Relaxed structures from a DFT study of one Ne atom in amorphous silicon oxycarbide with 9% C and no H (modelled as Si42C10O64)

They can include metastable forms, forms that only their symmetry keeps from distorting, and reference structures, such as a clean host or a free molecule. Many lattices were held, and may come from another functional. Learned potentials proposed many of the starting structures, and made any amorphous part.

A cell of the film with one added Ne (10 C, 1 Ne, 64 O and 42 Si atoms), relaxed in r2SCAN+rVV10:
117
Lattice="12.1767 0.158 0.2167 0.1586 11.6059 -0.4266 0.2166 -0.4225 12.1184" pbc="T T T"
Si 0.809 10.447 -0.282
Si 2.369 4.041 0.128
O 7.182 9.494 0.176
Si 4.468 6.008 0.275
C 4.894 7.831 0.523
C 3.71 2.786 0.56
Si 3.102 8.582 0.645
Si 11.927 4.822 0.838
Si 5.442 3.282 0.928
O 3.469 0.133 1.025
O 10.743 5.888 1.019
O 6.438 1.971 1.051
C 11.385 3.04 1.131
C 1.683 7.435 1.113
Si 9.438 2.86 1.224
O 0.526 10.083 1.271
C 8.329 4.492 1.39
Si 7.709 9.879 1.63
C 1.282 4.522 1.685
O 7.561 11.443 1.673
Si 3.144 1.528 1.789
O 3.798 5.738 1.823
O 3.147 9.624 1.889
Si 9.539 5.654 2.023
Si 0.566 8.633 1.988
O 9.256 9.665 2.027
O 1.579 1.73 2.194
O 11.286 8.125 2.233
Si 7.284 1.388 2.344
Si 2.22 6.04 2.279
Si 5.736 7.74 2.3
Si 0.515 2.953 2.391
O 8.931 7.077 2.417
O 8.772 2.038 2.486
O 5.699 3.872 2.451
O 6.391 6.299 2.58
O 6.895 8.849 2.565
Si 6.997 4.793 2.723
Si 9.813 8.376 2.793
O 5.238 10.841 2.985
O 3.934 1.562 3.205
Si 4.062 9.739 3.197
O 10.195 4.913 3.325
O 4.635 8.227 3.416
O 0.946 8.843 3.553
O 6.49 1.494 3.769
O 2.018 6.517 3.855
Si 5.081 0.753 4.018
O 12.208 3.086 4.164
O 7.707 4.552 4.174
O 9.788 8.44 4.402
O 3.159 10.315 4.377
Si 9.269 4.617 4.64
Si 1.134 7.676 4.662
O 9.822 3.234 5.281
O 11.897 7.134 5.269
O 9.519 5.934 5.545
Si 10.303 7.365 5.499
Si 3.478 11.403 5.538
O 4.703 0.571 5.598
Si 11.414 2.977 5.583
O 2.154 0.909 5.961
O 1.711 8.427 5.997
O 11.758 1.583 6.354
O 11.791 4.142 6.655
O 9.955 8.026 6.912
O 3.349 10.459 6.864
O 0.812 10.898 6.938
Si 0.878 0.876 6.965
Si 1.909 9.67 7.053
Si 11.141 4.536 8.1
O 1.328 1.829 8.203
O 9.589 4.019 8.245
O 11.29 6.141 8.207
Si 10.332 7.429 8.354
O 1.858 9.054 8.539
Ne 6.023 0.028 8.603
O 2.356 4.346 8.802
O 7.045 3.343 9.125
O 11.036 8.697 9.062
Si 1.326 3.118 9.224
O 4.958 4.922 9.167
O 9.028 6.896 9.159
O 3.36 6.969 9.217
Si 8.659 3.265 9.346
O 11.987 3.85 9.289
O 9.137 1.712 9.451
Si 3.432 5.346 9.541
Si 2.317 8.128 9.766
O 4.652 2.465 9.964
Si 5.704 3.723 9.979
O 9.88 10.94 10.079
O 6.878 7.854 10.222
O 1.147 7.171 10.397
Si 10.57 9.499 10.384
O 3.61 0.145 10.587
Si 8.416 7.41 10.562
Si 9.889 0.936 10.658
O 11.472 1.305 10.66
O 8.86 3.978 10.787
Si 3.554 1.729 10.927
C 1.81 2.464 10.914
O 5.309 9.823 11.011
O 9.498 8.513 11.091
C 2.667 9.208 11.277
O 11.887 9.715 11.258
Si 3.902 10.57 11.264
O 0.512 4.94 11.364
C 3.18 5.203 11.368
Si 6.116 8.515 11.499
Si 0.367 1.467 11.633
Si 1.576 6.161 11.601
O 8.236 6.28 11.713
C 6.059 4.264 11.793
Si 7.907 4.691 11.909
O 0.964 0.024 12.105
O 9.283 1.485 12.061

A cell of the film with one added Ne (10 C, 1 Ne, 64 O and 42 Si atoms), relaxed in r2SCAN+rVV10:
117
Lattice="12.1767 0.158 0.2167 0.1586 11.6059 -0.4266 0.2166 -0.4225 12.1184" pbc="T T T"
Si 0.809 10.446 -0.281
Si 2.371 4.039 0.129
O 7.18 9.501 0.176
Si 4.47 6.006 0.276
C 4.895 7.83 0.523
C 3.712 2.784 0.56
Si 3.103 8.581 0.645
Si 11.929 4.82 0.839
Si 5.444 3.28 0.929
O 3.47 0.131 1.024
O 10.745 5.886 1.021
O 6.44 1.969 1.055
C 11.386 3.039 1.131
C 1.685 7.433 1.113
Si 9.439 2.859 1.225
O 0.527 10.082 1.272
C 8.331 4.491 1.391
Si 7.711 9.879 1.629
C 1.284 4.519 1.686
O 7.568 11.443 1.683
Si 3.145 1.527 1.788
O 3.799 5.736 1.824
O 3.15 9.623 1.888
Si 9.541 5.652 2.025
Si 0.567 8.632 1.989
O 9.259 9.659 2.019
O 1.58 1.728 2.194
O 11.288 8.121 2.234
Si 7.286 1.388 2.349
Si 2.221 6.039 2.28
Si 5.738 7.74 2.3
Si 0.516 2.951 2.392
O 8.933 7.074 2.421
O 8.773 2.04 2.489
O 5.7 3.872 2.452
O 6.392 6.298 2.58
O 6.898 8.847 2.564
Si 6.998 4.792 2.723
Si 9.815 8.375 2.792
O 5.24 10.841 2.987
O 3.935 1.56 3.205
Si 4.064 9.738 3.198
O 10.196 4.91 3.327
O 4.637 8.226 3.416
O 0.947 8.842 3.553
O 6.49 1.494 3.774
O 2.019 6.516 3.856
Si 5.081 0.752 4.02
O 12.206 3.081 4.164
O 7.707 4.553 4.175
O 9.79 8.444 4.401
O 3.158 10.314 4.375
Si 9.268 4.618 4.642
Si 1.134 7.675 4.662
Ne 9.322 0.098 4.846
O 9.82 3.235 5.284
O 11.896 7.133 5.268
O 9.517 5.937 5.544
Si 10.303 7.367 5.498
Si 3.474 11.402 5.536
O 4.698 0.573 5.6
Si 11.412 2.975 5.584
O 2.146 0.906 5.956
O 1.709 8.426 5.997
O 11.753 1.581 6.356
O 11.792 4.141 6.654
O 9.957 8.027 6.912
O 3.345 10.459 6.862
O 0.808 10.896 6.94
Si 0.874 0.874 6.965
Si 1.906 9.669 7.054
Si 11.144 4.536 8.1
O 1.328 1.827 8.203
O 9.591 4.019 8.246
O 11.292 6.141 8.205
Si 10.334 7.429 8.354
O 1.857 9.052 8.54
O 2.358 4.344 8.803
O 7.048 3.346 9.127
O 11.037 8.696 9.064
Si 1.327 3.116 9.224
O 4.96 4.921 9.168
O 9.029 6.894 9.159
O 3.361 6.968 9.218
Si 8.662 3.266 9.348
O 11.989 3.85 9.289
O 9.139 1.713 9.453
Si 3.434 5.344 9.542
Si 2.317 8.126 9.767
O 4.656 2.462 9.963
Si 5.706 3.722 9.98
O 9.883 10.94 10.08
O 6.879 7.852 10.223
O 1.147 7.168 10.398
Si 10.571 9.498 10.385
O 3.612 0.144 10.586
Si 8.418 7.408 10.562
Si 9.891 0.936 10.659
O 11.474 1.306 10.66
O 8.864 3.978 10.789
Si 3.557 1.728 10.927
C 1.812 2.462 10.914
O 5.306 9.819 11.009
O 9.497 8.513 11.091
C 2.666 9.206 11.278
O 11.887 9.711 11.261
Si 3.901 10.568 11.264
O 0.514 4.938 11.366
C 3.182 5.202 11.369
Si 6.117 8.514 11.499
Si 0.369 1.466 11.633
Si 1.577 6.16 11.602
O 8.238 6.279 11.715
C 6.061 4.262 11.794
Si 7.909 4.691 11.911
O 0.964 0.022 12.105
O 9.284 1.484 12.063

A cell of the film with one added Ne (10 C, 1 Ne, 64 O and 42 Si atoms), relaxed in r2SCAN+rVV10:
117
Lattice="12.1767 0.158 0.2167 0.1586 11.6059 -0.4266 0.2166 -0.4225 12.1184" pbc="T T T"
Si 0.801 10.437 -0.274
Si 2.363 4.031 0.136
O 7.172 9.495 0.183
Si 4.463 5.998 0.283
C 4.888 7.822 0.531
C 3.705 2.776 0.567
Si 3.095 8.573 0.653
Si 11.921 4.813 0.846
Si 5.437 3.272 0.936
O 3.464 0.123 1.032
O 10.737 5.879 1.026
O 6.432 1.961 1.061
C 11.379 3.031 1.139
C 1.678 7.426 1.121
Si 9.432 2.851 1.233
O 0.519 10.073 1.279
C 8.323 4.483 1.398
Si 7.703 9.87 1.637
C 1.277 4.512 1.693
O 7.56 11.435 1.69
Si 3.139 1.519 1.796
O 3.792 5.728 1.832
O 3.142 9.615 1.897
Si 9.533 5.645 2.03
Si 0.56 8.623 1.997
O 9.252 9.652 2.03
O 1.573 1.72 2.199
O 11.28 8.113 2.244
Si 2.214 6.031 2.287
Si 5.731 7.731 2.308
Si 7.278 1.38 2.355
Si 0.51 2.944 2.398
O 8.925 7.066 2.426
O 8.765 2.031 2.497
O 5.693 3.863 2.459
O 6.385 6.289 2.588
O 6.891 8.838 2.571
Si 6.991 4.783 2.731
Si 9.807 8.366 2.8
O 5.233 10.833 2.995
O 3.926 1.553 3.213
Si 4.056 9.73 3.206
O 10.189 4.902 3.332
O 4.63 8.218 3.424
O 0.94 8.834 3.561
O 6.481 1.488 3.779
O 2.011 6.508 3.864
Si 5.073 0.745 4.028
O 12.204 3.076 4.173
O 7.702 4.541 4.182
O 9.782 8.434 4.41
O 3.153 10.306 4.384
Si 9.263 4.609 4.648
Si 1.127 7.668 4.67
O 9.819 3.227 5.288
O 11.89 7.126 5.277
Si 10.296 7.358 5.506
Si 3.469 11.395 5.545
O 4.693 0.566 5.608
Si 11.409 2.969 5.591
O 9.511 5.927 5.551
O 2.142 0.898 5.965
O 1.703 8.419 6.005
O 11.749 1.575 6.363
Ne 7.65 1.684 6.639
O 11.787 4.134 6.663
O 9.948 8.017 6.92
O 3.34 10.452 6.871
O 0.803 10.889 6.947
Si 0.869 0.867 6.973
Si 1.9 9.661 7.062
Si 11.136 4.527 8.108
O 1.322 1.82 8.21
O 11.285 6.132 8.214
O 9.584 4.009 8.251
Si 10.326 7.42 8.362
O 1.851 9.044 8.548
O 2.349 4.337 8.811
O 7.04 3.339 9.136
O 11.029 8.687 9.071
Si 1.319 3.108 9.232
O 4.952 4.914 9.175
O 9.022 6.885 9.167
O 3.353 6.96 9.226
O 11.981 3.84 9.297
Si 8.654 3.257 9.354
O 9.131 1.704 9.461
Si 3.426 5.337 9.55
Si 2.309 8.119 9.774
O 4.647 2.454 9.969
Si 5.697 3.714 9.988
O 9.874 10.931 10.088
O 6.872 7.843 10.231
O 1.14 7.161 10.405
Si 10.563 9.489 10.393
O 3.605 0.136 10.594
Si 8.41 7.4 10.57
Si 9.883 0.927 10.667
O 11.466 1.297 10.668
O 8.856 3.97 10.795
Si 3.549 1.72 10.934
C 1.804 2.455 10.922
O 5.299 9.811 11.015
O 9.489 8.504 11.099
C 2.659 9.199 11.286
O 11.88 9.704 11.268
Si 3.894 10.561 11.271
O 0.506 4.93 11.372
C 3.174 5.194 11.377
Si 6.109 8.506 11.507
Si 0.361 1.458 11.641
Si 1.57 6.152 11.609
O 8.23 6.27 11.723
C 6.052 4.254 11.801
Si 7.902 4.682 11.917
O 0.957 0.014 12.112
O 9.277 1.476 12.071

A cell of the film with one added Ne (10 C, 1 Ne, 64 O and 42 Si atoms), relaxed in r2SCAN+rVV10:
117
Lattice="12.1767 0.158 0.2167 0.1586 11.6059 -0.4266 0.2166 -0.4225 12.1184" pbc="T T T"
Si 0.813 10.449 -0.288
Si 2.377 4.043 0.122
O 7.18 9.52 0.165
Si 4.476 6.01 0.269
C 4.902 7.835 0.515
C 3.718 2.788 0.552
Si 3.109 8.586 0.638
Si 11.935 4.824 0.832
Si 5.451 3.283 0.922
O 3.478 0.134 1.014
O 10.751 5.89 1.012
O 6.446 1.971 1.05
C 11.392 3.043 1.125
C 1.692 7.438 1.107
Si 9.446 2.863 1.219
O 0.532 10.085 1.265
C 8.337 4.494 1.384
Si 7.718 9.884 1.62
C 1.291 4.524 1.679
O 7.58 11.448 1.687
Si 3.152 1.529 1.78
O 3.806 5.741 1.817
O 3.156 9.628 1.882
Si 9.548 5.655 2.017
Si 0.574 8.636 1.983
O 9.267 9.659 2.007
O 1.586 1.731 2.184
O 11.295 8.123 2.231
Si 7.292 1.393 2.346
Si 2.228 6.043 2.273
Si 5.745 7.743 2.29
Si 0.523 2.955 2.384
O 5.707 3.875 2.445
O 8.939 7.076 2.415
O 8.78 2.046 2.485
O 6.398 6.301 2.571
O 6.906 8.85 2.552
Si 7.005 4.796 2.716
Si 9.821 8.377 2.784
O 5.247 10.845 2.98
O 3.941 1.563 3.196
Si 4.071 9.742 3.191
O 10.204 4.911 3.318
O 4.645 8.231 3.408
O 0.955 8.847 3.546
O 6.495 1.501 3.77
O 2.025 6.521 3.849
Si 5.087 0.757 4.013
O 12.215 3.085 4.158
O 7.715 4.556 4.167
O 9.794 8.448 4.394
O 3.168 10.315 4.37
Si 9.276 4.621 4.634
Si 1.141 7.681 4.656
O 9.829 3.239 5.277
O 11.903 7.14 5.262
O 9.526 5.94 5.535
Si 10.309 7.372 5.491
Si 3.482 11.406 5.53
O 4.705 0.577 5.592
Si 11.421 2.98 5.577
O 2.154 0.909 5.949
O 1.717 8.431 5.991
O 11.761 1.586 6.349
O 11.799 4.146 6.647
O 9.961 8.03 6.905
O 3.353 10.464 6.858
O 0.816 10.901 6.934
Si 0.882 0.878 6.958
Si 1.913 9.673 7.048
Si 11.15 4.54 8.093
O 1.336 1.832 8.195
O 9.598 4.021 8.239
O 11.298 6.145 8.198
Ne 6.092 0.286 8.339
Si 10.339 7.432 8.346
O 1.863 9.056 8.534
O 2.365 4.349 8.796
O 7.053 3.349 9.119
O 11.04 8.699 9.057
Si 1.334 3.12 9.217
O 4.967 4.928 9.161
O 9.035 6.896 9.152
O 3.367 6.973 9.211
Si 8.667 3.269 9.34
O 11.996 3.854 9.281
O 9.142 1.715 9.447
Si 3.44 5.349 9.535
Si 2.322 8.13 9.76
O 4.659 2.47 9.956
Si 5.712 3.727 9.972
O 9.887 10.943 10.074
O 6.886 7.854 10.217
O 1.153 7.172 10.391
Si 10.575 9.501 10.379
O 3.615 0.148 10.576
Si 8.424 7.41 10.555
Si 9.895 0.939 10.653
O 11.478 1.31 10.653
O 8.869 3.982 10.781
Si 3.562 1.732 10.918
C 1.817 2.467 10.907
O 5.308 9.821 10.99
O 9.501 8.516 11.085
C 2.671 9.211 11.271
O 11.892 9.714 11.254
Si 3.906 10.572 11.253
O 0.52 4.942 11.359
C 3.188 5.206 11.362
Si 6.122 8.521 11.489
Si 0.374 1.47 11.626
Si 1.584 6.164 11.595
O 8.244 6.283 11.709
C 6.067 4.265 11.787
Si 7.915 4.694 11.904
O 0.969 0.025 12.096
O 9.29 1.487 12.058

A cell of the film with one added Ne (10 C, 1 Ne, 64 O and 42 Si atoms), relaxed in r2SCAN+rVV10:
117
Lattice="11.4653 -0.0098 0.0348 -0.0104 11.7536 -0.1837 0.0364 -0.1831 11.8966" pbc="T T T"
Si 0.854 6.271 -0.062
Si 11.254 8.876 -0.097
O 1.063 7.88 -0.024
Si 8.114 8.598 0.119
O 3.34 0.62 0.289
Si 2.536 3.96 0.335
Si 5.294 9.471 0.255
O 0.175 10.334 0.415
O 9.244 5.425 0.53
Si 5.561 3.945 0.599
O 1.112 3.341 0.828
Si 8.7 3.958 0.955
C 9.779 8.259 0.956
O 3.901 9.236 1.102
C 6.899 9.503 1.215
Si 9.972 6.472 1.54
C 3.883 3.933 1.597
C 7.863 1.155 1.676
C 0.258 5.887 1.673
C 7.015 4.079 1.785
Si 3.122 0.211 1.855
O 4.106 6.785 1.939
Si 0.35 10.889 1.909
O 11.152 0.593 2.019
Si 0.152 3.966 2.003
Si 7.476 11.171 2.009
C 9.926 3.243 2.125
O 1.934 10.979 2.142
O 9.062 10.81 2.206
O 4.535 11.417 2.205
Si 9.776 1.374 2.371
Si 3.737 8.295 2.416
O 6.781 6.862 2.487
Si 9.619 9.311 2.519
O 2.827 1.556 2.653
Si 6.951 2.473 2.741
Si 6.852 8.457 2.733
Si 3.881 5.404 2.754
O 2.139 8.12 2.865
Si 3.895 2.691 3.035
O 9.338 6.213 3.03
O 11.127 9.783 2.99
Si 6.722 5.372 3.132
Si 1.218 6.73 3.125
O 5.418 2.123 3.189
O 0.823 3.561 3.448
O 8.372 8.723 3.424
C 5.224 8.959 3.542
O 6.711 11.288 3.485
O 5.206 5.02 3.594
Si 5.151 10.791 3.56
Si 9.424 3.145 3.947
O 9.881 1.56 4.048
C 2.475 5.685 3.977
O 7.799 2.904 4.079
O 0.028 6.792 4.273
O 3.247 3.168 4.476
Si 10.068 6.019 4.481
Si 1.875 4.06 4.575
O 7.409 5.437 4.606
O 10.016 4.396 4.802
O 4.161 11.233 4.772
O 4.584 6.98 5.124
Si 5.475 8.285 5.241
Si 3.072 6.608 5.461
O 9.321 6.747 5.702
O 6.941 7.794 5.713
Si 7.741 6.394 5.864
O 2.146 7.911 5.875
O 1.13 4.105 6.034
Si 4.127 10.658 6.292
O 4.959 9.275 6.389
O 3.377 5.775 6.833
O 2.662 10.306 6.887
O 7.497 5.607 7.238
Si 1.973 8.861 7.214
O 5.009 -0.032 7.274
Si 0.892 4.465 7.606
O 0.452 9.174 7.68
O 1.247 6.012 8.034
O 10.831 4.547 8.198
Si 2.819 6.377 8.241
O 1.905 3.502 8.449
O 2.823 8.001 8.361
O 10.286 7.301 8.505
O 9.474 10.051 8.605
Si 5.788 0.056 8.659
O 6.617 1.438 8.683
Si 10.65 8.876 8.711
O 4.573 3.084 8.847
Si 7.46 5.35 8.831
O 6.861 10.631 8.774
Si 10.424 5.818 9.205
O 7.011 3.873 9.254
Si 3.223 3.784 9.362
O 3.45 5.425 9.38
O 6.364 6.396 9.413
Si 5.997 2.674 9.534
O 8.884 5.513 9.561
Si 8.251 10.528 9.63
O 4.552 0.214 9.721
Ne 1.527 11.285 9.672
O 11.078 8.96 10.248
O 11.356 5.793 10.577
O 8.293 0.165 10.744
O 8.244 9.276 10.652
O 3.019 3.107 10.826
Si 6.078 6.596 10.992
O 5.233 7.985 11.148
Si 4.757 0.474 11.309
C 5.905 2.063 11.374
O 5.431 10.773 11.499
O 8.624 2.763 11.554
O 5.541 5.15 11.57
Si 7.719 1.396 11.725
O 7.49 6.971 11.697
O 2.3 5.324 11.753

A cell of the film with one added Ne (10 C, 1 Ne, 64 O and 42 Si atoms), relaxed in r2SCAN+rVV10:
117
Lattice="11.4653 -0.0098 0.0348 -0.0104 11.7536 -0.1837 0.0364 -0.1831 11.8966" pbc="T T T"
Si 0.857 6.266 -0.062
Si 11.258 8.872 -0.097
O 1.066 7.874 -0.026
Si 8.118 8.595 0.118
O 3.339 0.609 0.286
Si 2.539 3.955 0.335
Si 5.298 9.466 0.255
O 0.181 10.329 0.419
O 9.247 5.421 0.53
Si 5.564 3.941 0.599
O 1.115 3.337 0.83
Si 8.703 3.953 0.955
C 9.782 8.255 0.956
O 3.904 9.232 1.102
C 6.903 9.498 1.215
Si 9.975 6.468 1.54
C 3.886 3.928 1.597
C 7.866 1.15 1.676
C 0.261 5.883 1.673
C 7.017 4.074 1.785
Si 3.124 0.205 1.854
O 4.109 6.781 1.938
Si 0.353 10.884 1.913
O 11.155 0.589 2.022
Si 0.154 3.962 2.004
Si 7.479 11.166 2.009
C 9.928 3.239 2.126
O 1.936 10.975 2.146
O 9.065 10.805 2.207
O 4.537 11.413 2.204
Si 9.779 1.37 2.372
Si 3.739 8.29 2.416
O 6.784 6.857 2.485
Si 9.622 9.306 2.52
O 2.83 1.553 2.648
Si 6.954 2.468 2.74
Si 6.855 8.452 2.733
Si 3.883 5.399 2.753
O 2.142 8.115 2.864
Si 3.898 2.686 3.034
O 9.341 6.209 3.03
O 11.129 9.778 2.992
Si 6.725 5.367 3.131
Si 1.221 6.724 3.125
O 5.42 2.118 3.189
O 0.825 3.557 3.449
O 8.374 8.717 3.424
C 5.226 8.954 3.542
O 6.714 11.283 3.484
O 5.209 5.017 3.594
Si 5.153 10.786 3.56
Si 9.426 3.14 3.947
O 9.884 1.556 4.048
C 2.478 5.68 3.977
O 7.801 2.899 4.079
O 0.031 6.787 4.274
O 3.249 3.162 4.475
Si 10.071 6.015 4.481
Si 1.877 4.054 4.576
O 7.413 5.432 4.605
O 10.018 4.392 4.802
O 4.164 11.227 4.772
O 4.587 6.976 5.127
Si 5.479 8.28 5.24
Si 3.075 6.602 5.461
O 9.324 6.742 5.703
O 6.945 7.789 5.711
Si 7.744 6.389 5.863
O 2.149 7.905 5.876
O 1.132 4.097 6.034
Si 4.132 10.653 6.293
O 4.965 9.271 6.389
O 3.378 5.767 6.832
O 2.668 10.299 6.889
O 7.498 5.603 7.237
Si 1.978 8.854 7.215
O 5.015 -0.037 7.273
Si 0.892 4.455 7.606
O 0.459 9.173 7.683
O 1.249 6.002 8.035
O 10.831 4.541 8.197
Si 2.821 6.367 8.24
O 2.827 7.991 8.361
O 1.903 3.491 8.451
O 10.292 7.299 8.509
O 9.478 10.047 8.605
Si 5.791 0.05 8.659
O 6.62 1.432 8.685
Si 10.656 8.874 8.713
O 4.572 3.072 8.847
Si 7.461 5.346 8.83
O 6.866 10.626 8.774
Si 10.426 5.812 9.205
O 7.01 3.869 9.252
Si 3.223 3.773 9.362
O 3.451 5.413 9.379
O 6.366 6.393 9.413
Si 5.998 2.668 9.533
O 8.886 5.51 9.559
Si 8.256 10.525 9.63
O 4.553 0.206 9.72
O 11.087 8.965 10.249
Ne 0.386 1.022 10.588
O 11.358 5.786 10.577
O 8.299 0.162 10.743
O 8.25 9.273 10.652
O 3.019 3.098 10.827
Si 6.082 6.591 10.992
O 5.236 7.98 11.149
Si 4.758 0.467 11.308
C 5.906 2.058 11.374
O 5.436 10.768 11.499
O 8.627 2.759 11.553
O 5.545 5.145 11.57
Si 7.723 1.391 11.724
O 7.493 6.968 11.695
O 2.302 5.319 11.752

A cell of the film with one added Ne (10 C, 1 Ne, 64 O and 42 Si atoms), relaxed in r2SCAN+rVV10:
117
Lattice="11.4653 -0.0098 0.0348 -0.0104 11.7536 -0.1837 0.0364 -0.1831 11.8966" pbc="T T T"
Si 0.858 6.267 -0.061
Si 11.258 8.872 -0.097
O 1.066 7.875 -0.023
Si 8.117 8.593 0.12
O 3.342 0.611 0.288
Si 2.539 3.956 0.336
Si 5.299 9.466 0.256
O 0.177 10.33 0.417
O 9.248 5.419 0.531
Si 5.564 3.94 0.6
O 1.115 3.336 0.829
Si 8.704 3.952 0.957
C 9.782 8.254 0.956
O 3.905 9.23 1.103
C 6.903 9.498 1.216
Si 9.975 6.467 1.54
C 3.886 3.927 1.598
C 7.866 1.148 1.679
C 0.261 5.882 1.674
C 7.017 4.073 1.786
Si 3.126 0.205 1.855
O 4.109 6.779 1.939
Si 0.353 10.882 1.913
O 11.155 0.587 2.028
Si 0.155 3.961 2.005
Si 7.48 11.165 2.013
C 9.929 3.237 2.128
O 1.937 10.973 2.143
O 9.065 10.803 2.215
O 4.539 11.412 2.205
Si 9.779 1.368 2.376
Si 3.74 8.289 2.417
O 6.782 6.855 2.485
Si 9.623 9.303 2.521
O 2.831 1.55 2.652
Si 6.954 2.467 2.743
Si 6.854 8.449 2.733
Si 3.884 5.398 2.755
O 2.142 8.115 2.865
Si 3.898 2.685 3.036
O 9.341 6.207 3.03
O 11.132 9.773 2.99
Si 6.724 5.366 3.133
Si 1.221 6.724 3.126
O 5.421 2.117 3.191
O 0.826 3.556 3.449
O 8.374 8.711 3.422
C 5.227 8.953 3.543
O 6.714 11.281 3.488
O 5.209 5.015 3.596
Si 5.153 10.785 3.561
Si 9.426 3.141 3.949
C 2.478 5.679 3.978
O 9.882 1.556 4.052
O 7.801 2.9 4.081
O 0.031 6.788 4.274
O 3.249 3.162 4.476
Si 10.071 6.016 4.481
Si 1.878 4.054 4.577
O 7.412 5.434 4.606
O 10.018 4.393 4.804
O 4.163 11.226 4.772
O 4.588 6.975 5.127
Si 5.479 8.28 5.242
Si 3.076 6.602 5.462
Ne 9.573 10.365 5.581
O 9.325 6.745 5.703
O 6.945 7.792 5.714
Si 7.744 6.391 5.864
O 2.149 7.906 5.875
O 1.132 4.098 6.035
Si 4.129 10.653 6.293
O 4.961 9.269 6.39
O 3.378 5.769 6.833
O 2.664 10.302 6.888
O 7.5 5.604 7.239
Si 1.976 8.855 7.214
O 5.013 -0.038 7.273
Si 0.894 4.458 7.607
O 0.456 9.173 7.681
O 1.25 6.005 8.035
O 10.833 4.542 8.199
Si 2.821 6.37 8.241
O 2.825 7.994 8.361
O 1.907 3.495 8.451
O 10.291 7.298 8.508
O 9.478 10.046 8.608
Si 5.791 0.05 8.659
O 6.62 1.432 8.685
Si 10.655 8.873 8.713
O 4.574 3.075 8.848
Si 7.462 5.346 8.831
O 6.865 10.625 8.774
Si 10.427 5.812 9.206
O 7.012 3.869 9.253
Si 3.226 3.777 9.363
O 3.453 5.418 9.38
O 6.367 6.391 9.414
Si 6 2.668 9.534
O 8.887 5.509 9.561
Si 8.254 10.523 9.632
O 4.554 0.206 9.721
O 11.088 8.961 10.248
O 11.359 5.788 10.578
O 8.297 0.16 10.746
O 8.248 9.271 10.653
O 3.02 3.102 10.827
Si 6.082 6.59 10.994
O 5.237 7.979 11.15
Si 4.76 0.467 11.309
C 5.908 2.057 11.375
O 5.436 10.767 11.499
O 8.628 2.756 11.556
O 5.545 5.144 11.571
Si 7.722 1.389 11.727
O 7.494 6.966 11.697
O 2.303 5.32 11.755

A cell of the film with one added Ne (10 C, 1 Ne, 64 O and 42 Si atoms), relaxed in r2SCAN+rVV10:
117
Lattice="11.4653 -0.0098 0.0348 -0.0104 11.7536 -0.1837 0.0364 -0.1831 11.8966" pbc="T T T"
Si 0.843 6.257 -0.057
Si 11.243 8.863 -0.092
O 1.051 7.865 -0.021
Si 8.103 8.585 0.123
O 3.327 0.6 0.29
Si 2.524 3.946 0.34
Si 5.284 9.456 0.259
O 0.163 10.32 0.423
O 9.233 5.411 0.535
Si 5.549 3.931 0.603
O 1.1 3.327 0.833
Si 8.688 3.943 0.959
C 9.768 8.245 0.96
O 3.89 9.221 1.106
C 6.888 9.488 1.219
Si 9.96 6.458 1.544
C 3.871 3.918 1.601
C 7.851 1.14 1.681
C 0.246 5.873 1.677
C 7.002 4.065 1.789
Si 3.111 0.195 1.857
O 4.094 6.771 1.942
Si 0.338 10.874 1.917
O 11.141 0.579 2.029
Si 0.139 3.952 2.008
Si 7.464 11.156 2.014
C 9.913 3.228 2.13
O 1.923 10.964 2.148
O 9.051 10.795 2.21
O 4.523 11.403 2.208
Si 9.764 1.359 2.377
Si 3.725 8.28 2.42
O 6.769 6.847 2.491
Si 9.607 9.296 2.524
O 2.815 1.542 2.652
Si 6.939 2.459 2.744
Si 6.84 8.442 2.738
Si 3.869 5.389 2.758
O 2.127 8.105 2.868
Si 3.883 2.676 3.038
O 9.327 6.199 3.034
O 11.115 9.767 2.996
Si 6.71 5.357 3.137
Si 1.207 6.714 3.13
O 5.406 2.108 3.193
O 8.36 8.708 3.429
O 0.809 3.548 3.453
C 5.211 8.944 3.546
O 6.699 11.273 3.489
O 5.194 5.005 3.599
Si 5.138 10.777 3.564
Si 9.412 3.131 3.951
C 2.465 5.67 3.981
O 9.869 1.546 4.053
O 7.788 2.89 4.082
O 0.017 6.776 4.278
O 3.232 3.151 4.477
Si 10.057 6.005 4.485
Si 1.862 4.045 4.579
O 7.398 5.423 4.61
O 10.003 4.382 4.807
O 4.149 11.219 4.776
O 4.575 6.964 5.131
Si 5.465 8.271 5.245
Si 3.063 6.59 5.465
O 9.31 6.734 5.706
O 6.931 7.782 5.715
Si 7.73 6.382 5.867
O 2.137 7.894 5.88
O 1.118 4.089 6.038
Ne 5.688 3.302 6.163
Si 4.116 10.644 6.296
O 4.949 9.262 6.393
O 3.367 5.755 6.836
O 2.652 10.29 6.893
O 7.486 5.596 7.242
Si 1.965 8.843 7.219
O 5 -0.046 7.275
Si 0.879 4.449 7.609
O 0.445 9.16 7.688
O 1.238 5.995 8.038
O 10.818 4.533 8.201
Si 2.81 6.358 8.243
O 2.817 7.981 8.364
O 1.891 3.484 8.454
O 10.276 7.287 8.513
O 9.464 10.036 8.609
Si 5.778 0.04 8.662
O 6.606 1.422 8.688
Si 10.642 8.863 8.717
Si 7.447 5.337 8.833
O 6.851 10.615 8.777
O 4.555 3.06 8.856
Si 10.411 5.802 9.21
O 6.993 3.86 9.252
Si 3.208 3.765 9.367
O 3.439 5.405 9.383
O 6.352 6.384 9.417
Si 5.984 2.657 9.537
O 8.871 5.497 9.565
Si 8.241 10.514 9.633
O 4.54 0.195 9.724
O 11.071 8.953 10.254
O 11.344 5.777 10.581
O 8.283 0.151 10.747
O 8.235 9.263 10.656
O 3.001 3.09 10.831
Si 6.067 6.581 10.997
O 5.222 7.97 11.153
Si 4.745 0.457 11.312
C 5.893 2.048 11.378
O 5.423 10.758 11.503
O 8.612 2.749 11.558
O 5.531 5.135 11.574
Si 7.708 1.381 11.728
O 7.479 6.958 11.7
O 2.288 5.311 11.757
